Relaxed surfaces of Pb2BrIF2 (P4/nmm)

Miller indices refer to the conventional cell with roughly a = 4.2 Å, c = 16.4 Å. A slab's termination, or an adsorbate's site, needn't be the most stable one. Unless it was free, the lattice is the bulk crystal's, which may come from another functional.

A (110) slab (8 Br, 16 F, 8 I and 16 Pb atoms), relaxed in r2SCAN+rVV10:
48
Lattice="5.9426 0 0 0 16.5639 0 0 0 26.3052" pbc="T T F"
F 4.131 3.766 7.52
F 4.783 12.798 7.52
Br 5.919 1.202 8.68
Pb 5.487 5.193 8.658
I 2.921 6.8 8.659
I 0.05 9.764 8.659
Pb 3.426 11.371 8.658
Br 2.995 15.362 8.68
Pb 3.115 2.184 8.838
Pb 5.799 14.379 8.838
F 1.52 3.737 10.224
F 4.435 3.772 10.226
F 1.451 12.827 10.224
F 4.479 12.792 10.226
I 5.889 6.753 11.615
I 3.025 9.811 11.615
Br 2.989 1.125 11.696
Pb 0.093 2.357 11.671
Pb 2.804 5.256 11.654
Pb 0.168 11.307 11.654
Pb 2.879 14.207 11.671
Br 5.924 15.439 11.696
F 1.468 3.784 13.135
F 1.504 12.78 13.135
F 4.439 3.784 13.17
F 4.475 12.78 13.17
Br 0.018 1.125 14.609
Pb 3.064 2.357 14.634
Pb 5.85 14.207 14.634
Br 2.953 15.439 14.609
Pb 5.775 5.256 14.651
I 2.918 6.753 14.69
I 0.054 9.811 14.69
Pb 3.139 11.307 14.651
F 4.491 3.737 16.082
F 1.464 3.772 16.08
F 1.507 12.792 16.08
F 4.423 12.827 16.082
Pb 0.144 2.184 17.467
Pb 2.828 14.379 17.467
Br 2.947 1.202 17.625
Pb 2.516 5.193 17.647
I 5.893 6.8 17.646
I 3.021 9.764 17.646
Pb 0.455 11.371 17.647
Br 0.024 15.362 17.625
F 1.159 3.766 18.785
F 1.812 12.798 18.785

A (110) slab (12 Br, 24 F, 12 I and 24 Pb atoms), relaxed in r2SCAN+rVV10 with the first 28 atoms held:
72
Lattice="5.9426 0 0 0 16.5639 0 0 0 32.2478" pbc="T T F"
F 1.486 3.778 13.153
F 4.457 3.778 13.153
F 1.486 12.786 13.153
F 4.457 12.786 13.153
Br 0 1.114 14.638
Pb 2.971 2.31 14.638
Pb 0 5.241 14.638
I 2.971 6.817 14.638
I 0 9.747 14.638
Pb 2.971 11.322 14.638
Pb 0 14.254 14.638
Br 2.971 15.45 14.638
F 1.486 3.778 16.124
F 4.457 3.778 16.124
F 1.486 12.786 16.124
F 4.457 12.786 16.124
Br 2.971 1.114 17.61
Pb 0 2.31 17.61
Pb 2.971 5.241 17.61
I 0 6.817 17.61
I 2.971 9.747 17.61
Pb 0 11.322 17.61
Pb 2.971 14.254 17.61
Br 0 15.45 17.61
F 1.486 3.778 19.095
F 4.457 3.778 19.095
F 1.486 12.786 19.095
F 4.457 12.786 19.095
F 4.102 3.753 7.531
F 4.812 12.811 7.531
Pb 5.501 5.153 8.647
Pb 3.413 11.411 8.647
Br 5.913 1.203 8.691
I 2.951 6.788 8.676
I 0.021 9.775 8.676
Br 3.001 15.361 8.691
Pb 3.077 2.173 8.852
Pb 5.837 14.391 8.852
F 1.537 3.717 10.23
F 4.443 3.757 10.231
F 1.434 12.847 10.23
F 4.471 12.807 10.231
I 5.919 6.725 11.607
I 2.995 9.839 11.607
Br 2.989 1.118 11.714
Pb 0.055 2.35 11.694
Pb 2.87 5.243 11.651
Pb 0.101 11.321 11.651
Pb 2.916 14.214 11.694
Br 5.925 15.446 11.714
Br 0.018 1.118 20.534
Br 2.954 15.446 20.534
Pb 3.027 2.35 20.554
Pb 5.842 5.243 20.597
I 2.948 6.725 20.641
I 0.024 9.839 20.641
Pb 3.072 11.321 20.597
Pb 5.887 14.214 20.554
F 4.509 3.717 22.018
F 1.472 3.757 22.017
F 1.5 12.807 22.017
F 4.405 12.847 22.018
Pb 0.106 2.173 23.395
Pb 2.865 14.391 23.395
Br 2.942 1.203 23.556
Pb 2.53 5.153 23.6
I 5.922 6.788 23.571
I 2.992 9.775 23.571
Pb 0.441 11.411 23.6
Br 0.029 15.361 23.556
F 1.131 3.753 24.717
F 1.841 12.811 24.717
